Relaxed structures: LuW on amorphous ZrO2

The learned potential PET-MAD made the oxide and the electrode by melting and quenching. DFT then relaxed the atoms toward forces of 0.1 eV/Å.

A periodic stack of oxide and electrode (Lu27O84W26Zr42), relaxed in r2SCAN:
179
Lattice="10.5 0 0 0 10.5 0 0 0 25.6358" pbc="T T T"
Zr 6.952 5.223 0.042
Zr 6.45 8.338 0.172
Zr 4.277 0.054 0.45
Zr 7.968 1.484 0.441
O 6.372 10.471 0.517
Zr 3.77 3.406 0.888
O 7.668 3.505 0.925
O 4.592 8.65 1.132
O 1.958 2.604 1.245
O 0.083 4.844 1.237
O 9.931 2.315 1.26
O 5.904 6.485 1.255
Zr 9.993 6.727 1.339
O 8.124 8.389 1.407
O 2.335 10.353 1.538
O 4.692 1.7 1.736
O 1.998 7.234 1.821
O 10.483 10.248 2.017
O 3.692 4.813 2.276
Zr 4.045 6.915 2.284
O 7.858 1.096 2.409
O 8.583 5.764 2.557
Zr 1.02 1.562 2.678
Zr 8.894 3.67 2.657
Zr 1.552 8.888 2.868
Zr 8.572 9.711 2.868
O 10.173 7.831 3.189
Zr 5.998 1.35 3.666
O 7.218 3.198 3.718
O 3.318 8.338 3.687
O 10.114 2.41 3.84
O 6.807 9.805 3.828
O 2.144 2.74 3.993
O 4.747 6.235 4.161
O 1.631 -0.001 4.354
O 4.474 0.288 4.543
Zr 3.57 4.463 4.538
Zr 9.124 6.549 4.512
O 4.754 2.817 4.6
O 9.254 4.537 4.697
O 1.66 5.229 4.82
O 9.348 9.933 4.761
Zr 0.588 3.511 5.445
Zr 3.144 1.611 5.48
O 7.689 7.486 5.484
Zr 3.649 9.134 5.546
O 7.013 1.292 5.575
Zr 7.643 3.299 5.734
Zr 7.411 9.773 5.868
Zr 5.712 6.59 5.979
O 10.239 6.697 6.132
O 5.592 8.747 6.064
Zr 0.372 10.249 6.173
O 1.633 8.546 6.26
O 1.101 1.71 6.398
O 6.85 4.971 6.354
O 3.943 5.281 6.617
Zr 1.771 6.399 6.619
O 9.319 2.965 6.729
O 3.191 0.026 7.012
O 9.109 9.526 7.169
O 1.145 4.412 7.434
Lu 8.991 7.365 7.785
Lu 3.146 3.723 7.927
W 5.934 8.624 8.283
Lu 10.487 2.744 8.495
Lu 2.295 8.773 8.492
Lu 4.52 0.767 8.557
Lu 4.502 6.304 8.889
Lu 8.446 10.3 9.135
W 1.256 5.84 9.497
Lu 6.041 3.261 10.083
W 7.332 7.886 10.385
W 4.612 9.008 10.369
Lu 0.996 0.111 10.502
Lu 8.83 5.031 10.604
W 10.253 7.72 10.618
W 3.326 4.467 11.028
W 2.754 7.314 11.07
W 0.941 3.234 11.295
W 3.431 1.834 11.445
W 9.161 1.855 11.381
W 5.734 5.656 11.692
Lu 6.302 0.619 12.007
W 8.927 9.537 12.116
W 0.88 5.734 12.214
W 5.928 8.094 12.416
W 7.49 3.368 12.619
W 3.499 9.715 12.624
W 1.044 8.351 12.919
W 5.026 3.478 13.036
W 1.102 0.609 13.265
Lu 8.724 6.877 13.282
W 9.047 0.947 13.796
Lu 2.217 3.502 13.846
Lu 3.592 6.448 13.775
Lu 9.783 3.849 14.144
W 4.086 1.113 14.309
Lu 6.36 5.471 14.811
Lu 6.411 9.307 14.809
W 0.867 6.396 14.891
W 2.602 9.066 15.015
Lu 6.884 2.227 15.282
Lu 10.009 9.195 15.516
W 1.884 0.982 15.623
W 4.202 3.279 15.71
W 1.126 4.325 16.444
Lu 9.079 5.957 16.897
Lu 9.858 1.962 16.952
Lu 3.045 6.224 17.056
Lu 4.728 0.224 17.188
Lu 5.738 4.395 17.904
Lu 5.915 7.784 17.988
Lu 2.58 2.356 18.15
Lu 1.757 9.342 18.064
O 0.541 3.05 18.621
O 1.947 7.089 18.815
O 4.719 6.13 18.912
O 4.202 8.829 18.855
Zr 8.984 9.799 18.901
O 9.499 6.017 18.991
O 8.587 1.439 19.099
O 7.602 8.277 19.126
O 5.799 0.456 19.24
Zr 0.844 5.226 19.227
O 0.364 0.223 19.563
O 5.816 3.253 19.641
O 3.278 2.043 20.247
Zr 4.007 0.003 20.297
Zr 10.174 2.193 20.287
Zr 3.393 7.316 20.285
O 9.929 8.519 20.334
Zr 6.838 1.731 20.418
Zr 8.516 7.005 20.497
Zr 3.984 3.899 20.709
O 2.4 5.23 20.657
O 10.469 4.114 20.967
O 7.759 5.228 21.211
Zr 0.912 9.611 21.261
O 8.543 2.501 21.629
O 4.582 8.771 21.56
O 6.923 7.652 21.744
O 8.032 10.487 21.768
O 5.535 0.973 21.919
O 4.295 5.991 21.943
O 2.002 7.784 21.905
O 0.489 1.276 21.968
O 5.594 3.763 22.05
O 2.746 10.424 22.111
O 9.471 6.638 22.41
O 3.018 3.377 22.549
Zr 6.247 5.821 22.51
Zr 6.404 9.486 22.528
Zr 9.236 4.406 22.591
Zr 9.231 0.965 23.188
Zr 2.478 1.543 23.23
Zr 2.389 5.332 23.217
Zr 3.346 8.551 23.343
O 10.483 9.551 23.272
Zr 5.731 2.661 23.656
O 7.361 4.446 23.723
O 0.474 4.964 23.727
Zr 9.398 7.866 23.954
O 7.268 1.502 24.069
O 9.547 2.89 24.062
O 7.714 8.896 24.086
O 5.123 9.324 24.172
O 6.183 6.714 24.342
O 3.027 6.848 24.281
O 1.115 1.518 24.629
O 4.121 1.636 24.568
O 2.613 9.895 24.679
O 2.532 4.146 24.978
O 9.327 0.31 25.196
O 5.313 3.946 25.233
O 8.715 6.384 25.337
Zr 0.57 3.494 25.43
O 0.171 8.162 25.565
Zr 0.763 10.134 25.593

A periodic stack of oxide and electrode (Lu27O84W26Zr42), relaxed in r2SCAN:
179
Lattice="10.5 0 0 0 10.5 0 0 0 25.1392" pbc="T T T"
Zr 3.979 8.29 0.034
O 4.83 10.13 0
Zr 1.849 5.562 0.065
Zr 8.194 9.288 0.143
O 0.664 0.698 0.31
Zr 7.816 2.572 0.279
Zr 2.047 2.212 0.558
O 5.994 1.68 0.761
O 4.803 6.453 0.801
O 8.561 0.668 0.898
O 6.429 4.201 1.1
O 0.228 5.905 1.343
O 7.963 6.708 1.321
O 2.453 7.117 1.331
O 2.424 4.113 1.655
O 3.521 1.339 1.81
Zr 4.776 3.312 1.843
O 9.538 8.879 1.818
O 8.867 2.975 2.021
O 6.949 9.455 1.997
Zr 5.282 0.14 2.061
Zr 10.173 0.405 2.148
Zr 9.072 5.092 2.08
O 4.226 8.829 2.1
Zr 0.651 7.608 2.497
O 1.151 1.865 2.565
Zr 4.018 6.97 2.876
O 1.254 9.597 2.916
Zr 7.771 7.94 3.043
O 5.761 2.105 3.209
O 4.358 4.848 3.329
O 6.077 6.894 3.302
O 9.492 6.785 3.436
O 10.442 4.143 3.626
Zr 2.479 0.647 3.692
Zr 1.923 4.112 3.711
O 1.983 6.394 3.709
O 7.702 4.558 3.855
O 4.405 0.082 4.041
O 9.497 0.876 4.043
Zr 8.815 2.778 4.135
O 3.062 2.546 4.392
Zr 5.999 5.181 4.641
O 4.042 7.449 4.934
O 8.095 8.692 4.897
Zr 5.308 1.576 5.207
O 7.372 1.814 5.479
O 1.764 0.302 5.57
O 5.439 3.644 5.846
O 2.067 4.73 5.792
Zr 2.297 6.835 5.809
O 6.518 6.586 5.919
O 9.684 3.113 5.96
O 0.183 6.968 6.194
Zr 8.525 7.099 6.248
Zr 7.989 10.242 6.245
Zr 0.183 1.338 6.409
O 5.89 10.298 6.394
Lu 5.341 8.106 6.726
O 4.158 1.561 6.929
O 8.433 5.158 6.989
O 2.453 8.52 7.032
Lu 3.501 3.616 7.107
Lu 0.144 4.809 7.097
Lu 7.747 3.065 7.265
Zr 2.827 0.127 7.47
Lu 0.231 8.668 7.713
Lu 5.927 0.409 8.657
W 8.126 8.631 8.778
W 0.989 1.334 8.924
Lu 7.838 5.617 9.037
Lu 2.852 7.531 8.973
W 9.013 0.593 9.065
W 4.497 5.371 9.348
W 10.137 3.474 9.577
W 2.159 4.393 9.806
W 0.192 6.352 9.939
W 5.949 7.864 10.008
W 5.294 3.016 10.087
W 7.834 2.631 10.313
W 3.002 1.909 10.501
Lu 0.743 9.407 10.85
W 8.699 7.503 11.231
Lu 4.204 9.786 11.275
W 3.894 6.814 11.36
W 9.511 4.783 11.675
Lu 6.375 5.143 11.732
Lu 7.62 0.149 12.005
Lu 0.1 1.9 11.963
W 6.475 7.958 12.525
W 5.391 2.097 12.635
Lu 3.156 3.981 12.573
Lu 1.22 6.524 12.615
W 2.987 1.027 13
W 8.072 3.212 13.236
W 4.567 6.573 13.772
Lu 9.753 9.117 13.821
W 0.123 4.055 14.161
Lu 8.181 6.255 14.232
W 5.77 4.322 14.436
Lu 5.233 9.859 14.455
W 1.272 1.681 14.719
Lu 2.401 8.581 14.68
W 9.283 1.447 14.826
W 6.641 1.758 14.916
W 2.642 5.353 15.058
W 0.352 6.183 15.508
Lu 3.88 2.555 15.705
Lu 8.204 3.857 16.276
Lu 7.742 9.687 16.343
Lu 5.622 6.536 16.51
Lu 0.442 10.355 16.969
Lu 1.085 3.696 17.098
Lu 2.575 6.765 17.751
Lu 9.488 7.212 17.834
O 4.227 2.688 17.86
Zr 6.003 1.607 17.968
O 7.434 3.06 18.164
O 4.678 5.965 18.337
O 7.025 10.302 18.304
O 2.234 4.807 18.763
O 0.334 0.132 19.144
O 0.011 3.333 19.14
O 0.868 7.118 19.117
O 7.58 7.964 19.077
Zr 5.527 8.832 19.111
O 4.733 0.187 19.243
Zr 4.147 4.201 19.194
O 9.046 5.582 19.224
Zr 8.743 9.996 19.563
Zr 8.426 3.605 19.765
Zr 0.563 5.237 20.003
O 3.308 8.082 19.969
Zr 1.349 8.962 20.099
O 8.938 1.56 20.241
O 5.508 2.676 20.178
O 6.842 4.931 20.38
Zr 0.745 1.743 20.53
O 2.681 2.821 20.483
O 9.793 8.525 20.605
Zr 7.741 6.7 20.667
O 2.246 0.298 20.84
Zr 4.088 1.238 20.862
O 5.755 7.66 20.94
O 4.302 5.006 21.224
O 7.403 10.162 21.175
O 1.932 5.832 21.366
O 9.494 5.76 21.678
Zr 3.725 6.971 21.663
O 8.197 3.366 21.843
O 0.592 3.562 21.751
Zr 6.037 3.872 22.038
O 1.402 8.556 22.139
O 10.409 0.72 22.17
Zr 8.372 1.264 22.341
O 4.997 0.222 22.351
Zr 2.579 4.071 22.397
O 8.021 7.742 22.41
O 4.242 2.795 22.511
Zr 10.127 7.579 22.612
Zr 6.324 9.002 22.645
O 4.448 8.117 23.124
O 6.347 5.412 23.218
Zr 9.772 4.27 23.292
O 6.616 2.383 23.467
O 3.101 5.722 23.606
Zr 1.195 10.228 23.698
O 7.518 10.399 23.707
O 2.657 1.142 23.938
O 9.244 2.342 23.942
O 0.287 6.067 23.863
Zr 4.824 1.43 24.119
O 9.889 8.967 24.094
O 1.296 3.71 24.282
O 6.624 8.09 24.604
O 2.198 8.862 24.644
O 8.593 4.604 25.001
O 3.956 3.067 25.1
Zr 6.578 5.987 25.12

A periodic stack of oxide and electrode (Lu27O84W26Zr42), relaxed in r2SCAN:
179
Lattice="10.5 0 0 0 10.5 0 0 0 25.3278" pbc="T T T"
Zr 6.804 5.587 0.183
Zr 3.352 7.222 0.253
Zr 8.57 8.894 0.4
O 2.308 0.182 0.588
Zr 9.693 3.832 0.593
O 4.529 8.906 0.557
O 8.186 2.204 0.655
Zr 6.005 2.216 0.927
O 0.756 5.074 0.898
O 0.907 2.497 0.963
O 4.957 6.206 1.029
O 7.218 7.44 1
O 1.605 8.022 0.994
O 10.143 10.302 1.168
O 4.868 0.738 1.626
O 6.082 4.149 1.593
O 8.346 5.124 1.745
O 9.61 7.709 1.692
O 7.533 9.932 1.81
O 3.066 3.703 1.931
Zr 1.566 9.719 2.186
Zr 0.746 6.484 2.293
Zr 5.528 9.495 2.364
Zr 8.967 1.022 2.506
O 2.913 6.617 2.501
Zr 4.374 5.051 2.63
O 9.584 3.013 2.739
O 7.078 1.872 2.877
Zr 8.003 7.021 2.986
Zr 1.454 2.827 3.156
O 0.672 0.766 3.348
Zr 7.554 3.831 3.285
O 3.374 9.564 3.311
O 5.942 7.78 3.464
O 1.315 4.703 3.756
O 9.833 6.296 3.764
O 1.082 8.269 3.767
O 5.418 3.71 3.851
O 3.104 2.128 4.273
O 7.346 5.579 4.307
O 5.789 10.332 4.343
O 8.773 0.494 4.424
Zr 3.015 7.462 4.511
O 4.027 5.696 4.635
O 8.277 8.215 4.704
Zr 3.818 0.36 5.02
O 7.864 3.171 5.226
Zr 10.195 7.601 5.314
O 0.627 2.618 5.364
Zr 7.146 1.235 5.543
Zr 4.374 3.72 5.518
Zr 6.276 8.326 5.505
Zr 0.028 0.664 5.554
O 4.168 8.632 5.699
O 1.623 6.779 5.807
Zr 0.734 4.633 5.866
O 5.026 1.768 6.149
O 2.122 0.21 6.191
Zr 7.679 4.91 6.448
O 9.596 5.936 6.379
O 10.32 9.275 6.532
O 2.627 4.065 6.55
O 6.675 6.861 6.795
O 6.681 9.86 6.814
O 5.633 4.416 6.954
Lu 1.952 2.116 7.622
Lu 8.597 9.953 7.848
Lu 1.639 9.168 8.06
Lu 5.67 2.599 8.278
W 10.302 5.226 8.446
Lu 2.825 5.278 8.4
Lu 9.004 2.543 8.468
Lu 6.032 6.373 8.821
Lu 5.291 9.754 8.952
W 2.775 0.639 10.036
W 0.085 0.674 10.06
W 0.917 3.551 10.18
W 3.669 3.129 10.297
W 1.079 6.577 10.277
Lu 9.184 8.321 10.47
W 7.619 0.612 10.551
W 3.507 7.543 10.604
Lu 8.565 5.174 10.663
W 6.595 2.982 10.937
W 5.111 5.242 11.331
W 1.545 9.313 11.342
W 4.901 1.123 11.474
W 9.244 2.214 11.743
Lu 6.194 8.31 11.839
W 2.399 4.943 11.875
Lu 1.817 1.778 12.567
W 0.618 7.281 12.641
W 3.691 9.7 12.688
W 4.74 3.416 13.138
W 7.556 3.946 13.131
Lu 9.617 10.011 13.093
W 8.529 6.836 13.257
Lu 6.798 0.749 13.538
Lu 0.073 4.501 13.483
W 6.252 5.933 13.873
Lu 3.454 6.972 13.919
W 1.683 9.549 14.291
W 2.669 3.854 14.506
W 9.193 2.104 14.561
W 10.363 7.742 15.018
Lu 4.095 1.309 15.161
W 1.123 1.587 15.333
W 6.821 2.953 15.342
Lu 7.121 8.268 15.519
Lu 8.478 5.333 15.806
Lu 5.007 5.008 16.355
Lu 9.589 10.302 16.537
Lu 1.708 5.917 16.924
Lu 2.261 9.47 17.158
Lu 9.646 2.776 17.434
Lu 2.379 2.455 17.876
Lu 9.546 7.476 18.101
O 2.947 7.577 18.1
Lu 6.238 2.761 18.419
O 2.427 4.592 18.525
O 5.164 5.652 18.52
O 0.534 9.097 18.483
O 7.251 7.616 18.776
O 5.367 9.515 18.861
O 9.116 0.641 18.965
O 8.267 3.481 19.079
O 0.541 2.51 19.222
Zr 4.729 7.589 19.238
O 4.14 2.495 19.271
Zr 7.383 9.724 19.255
O 9.264 5.99 19.635
Zr 0.623 0.318 19.732
Zr 0.452 4.679 19.654
Zr 3.994 0.453 19.756
O 6.709 1.179 19.766
Zr 7.3 5.78 19.761
Zr 3.936 4.46 20.045
Zr 1.686 7.634 20.022
O 6.021 4.144 20.367
O 3.374 9.037 20.379
Zr 8.531 2.123 20.514
O 3.36 6.415 20.543
O 5.91 7.106 20.925
O 2.139 3.871 21.012
O 0.6 9.111 21.04
O 2.239 0.91 21.125
O 0.881 6.111 21.233
O 7.884 9.22 21.26
O 9.909 3.724 21.367
O 10.018 1.063 21.549
O 7.842 5.475 21.832
Zr 1.062 2.544 22.073
O 7.383 2.54 22.168
O 4.251 4.562 22.217
Zr 2.624 9.271 22.413
Zr 6.238 4.409 22.528
Zr 9.591 9.22 22.534
Zr 2.572 5.748 22.569
Zr 6.287 8.129 22.642
Zr 9.751 5.462 22.705
O 4.797 9.459 23.031
O 10.035 7.396 23.079
O 1.066 4.484 23.374
O 0.929 9.85 23.505
O 2.912 7.586 23.561
O 6.05 6.283 23.683
O 1.996 1.985 23.806
O 7.81 8.469 23.849
Zr 7.942 1.774 23.939
O 9.909 2.509 24.106
O 9.081 0.028 24.174
O 6.592 3.617 24.403
O 8.822 5.103 24.505
O 6.278 0.82 24.636
O 3.131 5.335 24.666
Zr 4.216 0.239 24.821
Zr 0.559 0.81 24.831
O 4.184 2.389 25.117
Zr 2.492 3.518 25.213
